Relaxed point defects in Y6GaSe5 (C2/m)

Each is one defect in a periodic cell, named by the atoms that it adds and removes. Nearby atoms may have rearranged, and its site needn't be the most stable one. Unless it was free, the lattice is the bulk crystal's, which may come from another functional.

One Ga vacancy (Ga3Se20Y24), relaxed in r2SCAN+rVV10:
47
Lattice="-5.8937 -6.1291 6.6719 -5.8937 6.1291 6.6719 -2.3751 24.5166 -13.3419" pbc="T T T"
Se -3.545 22.432 -10.019
Y -2.37 16.394 -8.287
Y -5.856 22.525 -8.307
Y -5.856 26.508 -8.307
Se -4.749 16.371 -6.652
Se -4.749 20.404 -6.652
Y -3.584 14.25 -5.059
Y -7.139 16.423 -5.055
Y -7.139 20.352 -5.055
Y -7.044 24.517 -5.059
Se -5.93 14.371 -3.354
Se -2.339 8.241 -3.316
Se -5.904 18.387 -3.34
Se -9.438 20.472 -3.347
Se -9.46 24.517 -3.329
Y -4.811 12.258 -1.653
Y -4.685 8.12 -1.611
Y -8.264 14.252 -1.615
Y -8.337 18.387 -1.639
Y -11.868 24.517 -1.642
Ga -3.528 6.129 -0.002
Se -7.081 8.161 0.001
Ga -7.081 12.258 0.001
Se -7.081 16.356 0.001
Ga -10.634 18.387 0.004
Y -2.295 0 1.644
Y -5.825 6.129 1.641
Y -5.898 10.265 1.617
Y -9.478 16.396 1.613
Y -9.352 12.258 1.655
Se -4.703 0 3.331
Se -4.724 4.045 3.349
Se -8.259 6.129 3.342
Se -11.823 16.275 3.318
Se -8.233 10.146 3.356
Y -7.118 0 5.061
Y -7.023 4.164 5.057
Y -7.023 8.094 5.057
Y -10.579 10.267 5.061
Se -5.894 -2.065 6.672
Se -5.894 2.065 6.672
Se -9.413 4.113 6.654
Se -9.413 8.146 6.654
Y -8.306 -1.991 8.309
Y -8.306 1.991 8.309
Y -11.792 8.123 8.289
Se -10.618 2.084 10.021
